Relaxed structures: InSb2O4Br

In InSb2O4Br, every Sb atom was replaced by P or Bi. Each began in the structure of InSb2O4Br, and the atoms and the lattice relaxed within its symmetry.

InSb2O4Br (P4/mmm), relaxed in r2SCANh (our DFT code):
{"group": "P4/mmm", "cell": {"a": 3.722, "c": 9.06}, "sites": [["Br", "1b", 0, 0, 0.5], ["In", "1a", 0, 0, 0], ["O", "4i", 0, 0.5, 0.1472], ["Sb", "2h", 0.5, 0.5, 0.2641]]}

InSb2O4Br (P4/mmm), relaxed in HSE06 (our DFT code):
{"group": "P4/mmm", "cell": {"a": 3.724, "c": 9.06}, "sites": [["Br", "1b", 0, 0, 0.5], ["In", "1a", 0, 0, 0], ["O", "4i", 0, 0.5, 0.1477], ["Sb", "2h", 0.5, 0.5, 0.2646]]}

InSb2O4Br (P4/mmm), relaxed in LDA (SIESTA):
{"group": "P4/mmm", "cell": {"a": 3.74, "c": 8.767}, "sites": [["Br", "1b", 0, 0, 0.5], ["In", "1a", 0, 0, 0], ["O", "4i", 0, 0.5, 0.1504], ["Sb", "2h", 0.5, 0.5, 0.2757]]}

InP2O4Br (P4/mmm), unstable to distortion according to a learned potential, relaxed in PBEsol (our DFT code):
{"group": "P4/mmm", "cell": {"a": 3.493, "c": 8.347}, "sites": [["Br", "1b", 0, 0, 0.5], ["In", "1a", 0, 0, 0], ["O", "4i", 0, 0.5, 0.167], ["P", "2h", 0.5, 0.5, 0.2685]]}

InP2O4Br (P4/mmm), unstable to distortion according to a learned potential, relaxed in r2SCAN+D4 (VASP):
{"group": "P4/mmm", "cell": {"a": 3.496, "c": 8.45}, "sites": [["Br", "1b", 0, 0, 0.5], ["In", "1a", 0, 0, 0], ["O", "4i", 0, 0.5, 0.1646], ["P", "2h", 0.5, 0.5, 0.2646]]}

InP2O4Br (P4/mmm), unstable to distortion according to a learned potential, relaxed in HSE06 (our DFT code):
{"group": "P4/mmm", "cell": {"a": 3.476, "c": 8.488}, "sites": [["Br", "1b", 0, 0, 0.5], ["In", "1a", 0, 0, 0], ["O", "4i", 0, 0.5, 0.164], ["P", "2h", 0.5, 0.5, 0.2637]]}

InP2O4Br (P4/mmm), unstable to distortion according to a learned potential, relaxed in LDA (SIESTA):
{"group": "P4/mmm", "cell": {"a": 3.495, "c": 8.168}, "sites": [["Br", "1b", 0, 0, 0.5], ["In", "1a", 0, 0, 0], ["O", "4i", 0, 0.5, 0.1694], ["P", "2h", 0.5, 0.5, 0.2756]]}

InBi2O4Br (P4/mmm), unstable to distortion according to a learned potential, relaxed in r2SCAN (our DFT code):
{"group": "P4/mmm", "cell": {"a": 3.823, "c": 9.251}, "sites": [["Bi", "2h", 0.5, 0.5, 0.2645], ["Br", "1b", 0, 0, 0.5], ["In", "1a", 0, 0, 0], ["O", "4i", 0, 0.5, 0.1426]]}

InBi2O4Br (P4/mmm), unstable to distortion according to a learned potential, relaxed in PBEsol (our DFT code):
{"group": "P4/mmm", "cell": {"a": 3.817, "c": 9.102}, "sites": [["Bi", "2h", 0.5, 0.5, 0.2695], ["Br", "1b", 0, 0, 0.5], ["In", "1a", 0, 0, 0], ["O", "4i", 0, 0.5, 0.1448]]}

InBi2O4Br (P4/mmm), unstable to distortion according to a learned potential, relaxed in r2SCANh (our DFT code):
{"group": "P4/mmm", "cell": {"a": 3.809, "c": 9.232}, "sites": [["Bi", "2h", 0.5, 0.5, 0.264], ["Br", "1b", 0, 0, 0.5], ["In", "1a", 0, 0, 0], ["O", "4i", 0, 0.5, 0.1425]]}

InBi2O4Br (P4/mmm), unstable to distortion according to a learned potential, relaxed in HSE06 (our DFT code):
{"group": "P4/mmm", "cell": {"a": 3.812, "c": 9.262}, "sites": [["Bi", "2h", 0.5, 0.5, 0.2633], ["Br", "1b", 0, 0, 0.5], ["In", "1a", 0, 0, 0], ["O", "4i", 0, 0.5, 0.1426]]}

InBi2O4Br (P4/mmm), unstable to distortion according to a learned potential, relaxed in LDA (SIESTA):
{"group": "P4/mmm", "cell": {"a": 3.819, "c": 8.982}, "sites": [["Bi", "2h", 0.5, 0.5, 0.274], ["Br", "1b", 0, 0, 0.5], ["In", "1a", 0, 0, 0], ["O", "4i", 0, 0.5, 0.1448]]}
